Relaxed structures from a DFT study of Ruddlesden-Popper Sr2TiO4 with 2 Ca for Sr in 4 formula units; lowest arrangement found, stress-free

They can include metastable forms, forms that only their symmetry keeps from distorting, and reference structures, such as a clean host or a free molecule. Many lattices were held, and may come from another functional. Learned potentials proposed many of the starting structures, and made any amorphous part.

A crystal, started in the Ruddlesden–Popper n = 1 structure (CaSr3Ti2O8), loosely relaxed in PBEsol with the lattice free:
{"group": "Pc", "cell": {"a": 12.315, "b": 5.473, "c": 5.456, "beta": 90.36}, "sites": [["Ca", "2a", 0.1461, 0.2705, 0.9759], ["O", "2a", 0.0188, 0.0241, 0.2289], ["O", "2a", 0.1611, 0.2994, 0.5253], ["O", "2a", 0.3342, 0.2364, 0.9975], ["O", "2a", 0.4935, 0.4998, 0.7482], ["O", "2a", 0.5005, 0.0006, 0.748], ["O", "2a", 0.6572, 0.2616, 0.0012], ["O", "2a", 0.8446, 0.2248, 0.5035], ["O", "2a", 0.9957, 0.4806, 0.7737], ["Sr", "2a", 0.3514, 0.2476, 0.4959], ["Sr", "2a", 0.645, 0.2511, 0.5004], ["Sr", "2a", 0.8565, 0.2453, 0.0032], ["Ti", "2a", 0.0063, 0.2506, 0.4934], ["Ti", "2a", 0.4965, 0.25, 0.9982]]}

A crystal, started in the Ruddlesden–Popper n = 1 structure (CaSr3Ti2O8), loosely relaxed in PBEsol with the lattice free:
{"group": "P2_1", "cell": {"a": 5.473, "b": 5.466, "c": 12.285, "beta": 90.22}, "sites": [["Ca", "2a", 0.4792, 0.519, 0.3965], ["O", "2a", 0.012, 0.9838, 0.9073], ["O", "2a", 0.0393, 0.5129, 0.4105], ["O", "2a", 0.2471, 0.2503, 0.7445], ["O", "2a", 0.2505, 0.2463, 0.2537], ["O", "2a", 0.2542, 0.7471, 0.2445], ["O", "2a", 0.2561, 0.756, 0.734], ["O", "2a", 0.4821, 0.5097, 0.9061], ["O", "2a", 0.4861, 0.9671, 0.4171], ["Sr", "2a", 0.0034, 0.5016, 0.8939], ["Sr", "2a", 0.0041, 0.9975, 0.3979], ["Sr", "2a", 0.4988, 0.9973, 0.8937], ["Ti", "2a", 0.003, 0.0012, 0.7459], ["Ti", "2a", 0.4979, 0.0017, 0.2554]]}

A crystal, started in the Ruddlesden–Popper n = 1 structure (CaSr3Ti2O8), loosely relaxed in PBEsol with the lattice free:
{"group": "Cmm2", "cell": {"a": 7.735, "b": 7.741, "c": 12.275}, "sites": [["Ca", "4e", 0, 0.2285, 0.1451], ["O", "2a", 0, 0, 0.4914], ["O", "2a", 0, 0, 0.9888], ["O", "2b", 0, 0.5, 0.0255], ["O", "2b", 0, 0.5, 0.5023], ["O", "4c", 0.25, 0.25, 0.0074], ["O", "4c", 0.25, 0.25, 0.4968], ["O", "4d", 0.2078, 0, 0.1611], ["O", "4d", 0.2294, 0.5, 0.8444], ["O", "4e", 0, 0.2408, 0.6575], ["O", "4e", 0, 0.2604, 0.3336], ["Sr", "4d", 0.2474, 0.5, 0.3513], ["Sr", "4d", 0.2492, 0, 0.645], ["Sr", "4e", 0, 0.2538, 0.8573], ["Ti", "4d", 0.2493, 0.5, 0.0063], ["Ti", "4e", 0, 0.2499, 0.4963]]}

A crystal, started in the Ruddlesden–Popper n = 1 structure (CaSr3Ti2O8), loosely relaxed in PBEsol with the lattice free:
{"group": "Cm", "cell": {"a": 7.739, "b": 7.721, "c": 12.315, "beta": 90.08}, "sites": [["Ca", "2a", 0.4733, 0, 0.141], ["Ca", "2a", 0.4767, 0.5, 0.8524], ["O", "2a", 0.0054, 0.5, 0.3319], ["O", "2a", 0.0065, 0, 0.662], ["O", "2a", 0.221, 0.5, 0.0156], ["O", "2a", 0.2471, 0, 0.4922], ["O", "2a", 0.2472, 0.5, 0.5015], ["O", "2a", 0.2635, 0, 0.9842], ["O", "2a", 0.4891, 0.5, 0.3388], ["O", "2a", 0.4893, 0, 0.6548], ["O", "4b", 0.2586, 0.2795, 0.8387], ["O", "4b", 0.2627, 0.2232, 0.1549], ["O", "4b", 0.4969, 0.25, 0.4969], ["O", "4b", 0.4991, 0.2716, 0.9937], ["Sr", "2a", 0.0022, 0.5, 0.8516], ["Sr", "2a", 0.4957, 0.5, 0.142], ["Sr", "4b", 0.2468, 0.2512, 0.3499], ["Sr", "4b", 0.2474, 0.2487, 0.6438], ["Ti", "2a", 0.4971, 0, 0.496], ["Ti", "2a", 0.4972, 0.5, 0.4977], ["Ti", "4b", 0.2419, 0.2497, 0.9968]]}

A crystal, started in the Ruddlesden–Popper n = 1 structure (CaSr3Ti2O8), loosely relaxed in PBEsol with the lattice free:
{"group": "C2/m", "cell": {"a": 7.712, "b": 7.73, "c": 12.336, "beta": 90.26}, "sites": [["Ca", "4i", 0.0225, 0.5, 0.3568], ["O", "4g", 0, 0.2508, 0], ["O", "4h", 0, 0.2286, 0.5], ["O", "4i", 0.0081, 0.5, 0.8361], ["O", "4i", 0.0103, 0, 0.1588], ["O", "4i", 0.2224, 0.5, 0.5181], ["O", "4i", 0.2493, 0.5, 0.0052], ["O", "8j", 0.2406, 0.2805, 0.342], ["Sr", "4i", 0, 0, 0.6464], ["Sr", "8j", 0.249, 0.2509, 0.853], ["Ti", "2a", 0, 0, 0], ["Ti", "2b", 0, 0.5, 0], ["Ti", "4f", 0.25, 0.25, 0.5]]}

A crystal, started in the Ruddlesden–Popper n = 1 structure (CaSr3Ti2O8), relaxed in PBEsol with the lattice free:
{"group": "Cm", "cell": {"a": 7.74, "b": 7.734, "c": 12.281, "beta": 90.04}, "sites": [["Ca", "2a", 0.0203, 0.5, 0.8576], ["Ca", "2a", 0.4773, 0.5, 0.8576], ["O", "2a", 0.0073, 0.5, 0.3453], ["O", "2a", 0.0087, 0, 0.6691], ["O", "2a", 0.2424, 0.5, 0.0137], ["O", "2a", 0.2483, 0, 0.5005], ["O", "2a", 0.2484, 0.5, 0.5112], ["O", "2a", 0.2577, 0, 0.9776], ["O", "2a", 0.4883, 0, 0.669], ["O", "2a", 0.4892, 0.5, 0.3453], ["O", "4b", 0.2483, 0.2917, 0.8417], ["O", "4b", 0.2494, 0.2299, 0.1583], ["O", "4b", 0.4983, 0.25, 0.5059], ["O", "4b", 0.4992, 0.2578, 0.9954], ["Sr", "2a", 0.0008, 0, 0.1456], ["Sr", "2a", 0.4934, 0, 0.1455], ["Sr", "4b", 0.2482, 0.2508, 0.3579], ["Sr", "4b", 0.2485, 0.2474, 0.6515], ["Ti", "2a", 0.4982, 0.5, 0.5064], ["Ti", "2a", 0.4985, 0, 0.5064], ["Ti", "4b", 0.2482, 0.2493, 0.9965]]}

A crystal, started in the Ruddlesden–Popper n = 1 structure (CaSr3Ti2O8), relaxed in r2SCAN+rVV10 with the lattice free:
{"group": "Cm", "cell": {"a": 7.738, "b": 7.733, "c": 12.353, "beta": 90.03}, "sites": [["Ca", "2a", 0.0173, 0.5, 0.8574], ["Ca", "2a", 0.4804, 0.5, 0.8575], ["O", "2a", 0.0045, 0.5, 0.3457], ["O", "2a", 0.0061, 0, 0.6688], ["O", "2a", 0.2427, 0.5, 0.0108], ["O", "2a", 0.2484, 0, 0.502], ["O", "2a", 0.2484, 0.5, 0.5096], ["O", "2a", 0.2565, 0, 0.9803], ["O", "2a", 0.491, 0, 0.6687], ["O", "2a", 0.4921, 0.5, 0.3457], ["O", "4b", 0.2483, 0.286, 0.8419], ["O", "4b", 0.2491, 0.2339, 0.1582], ["O", "4b", 0.4984, 0.25, 0.5059], ["O", "4b", 0.499, 0.257, 0.9955], ["Sr", "2a", 0.4951, 0, 0.1458], ["Sr", "2a", 0.4998, 0.5, 0.1459], ["Sr", "4b", 0.2483, 0.2501, 0.3575], ["Sr", "4b", 0.2485, 0.2483, 0.6516], ["Ti", "2a", 0.4983, 0.5, 0.5063], ["Ti", "2a", 0.4985, 0, 0.5063], ["Ti", "4b", 0.2484, 0.2495, 0.9964]]}

A crystal, started in the Ruddlesden–Popper n = 1 structure (CaSr3Ti2O8), relaxed in LDA with the lattice free:
{"group": "Cmm2", "cell": {"a": 7.66, "b": 7.667, "c": 12.151}, "sites": [["Ca", "4e", 0, 0.2288, 0.8579], ["O", "2a", 0, 0, 0.0142], ["O", "2a", 0, 0, 0.5114], ["O", "2b", 0, 0.5, 0.5004], ["O", "2b", 0, 0.5, 0.9765], ["O", "4c", 0.25, 0.25, 0.506], ["O", "4c", 0.25, 0.25, 0.9951], ["O", "4d", 0.2063, 0, 0.8413], ["O", "4d", 0.2292, 0.5, 0.1586], ["O", "4e", 0, 0.2407, 0.3449], ["O", "4e", 0, 0.2606, 0.6697], ["Sr", "4d", 0.2475, 0.5, 0.6515], ["Sr", "4d", 0.2492, 0, 0.3579], ["Sr", "4e", 0, 0.2537, 0.1454], ["Ti", "4d", 0.2493, 0.5, 0.9963], ["Ti", "4e", 0, 0.2499, 0.5066]]}
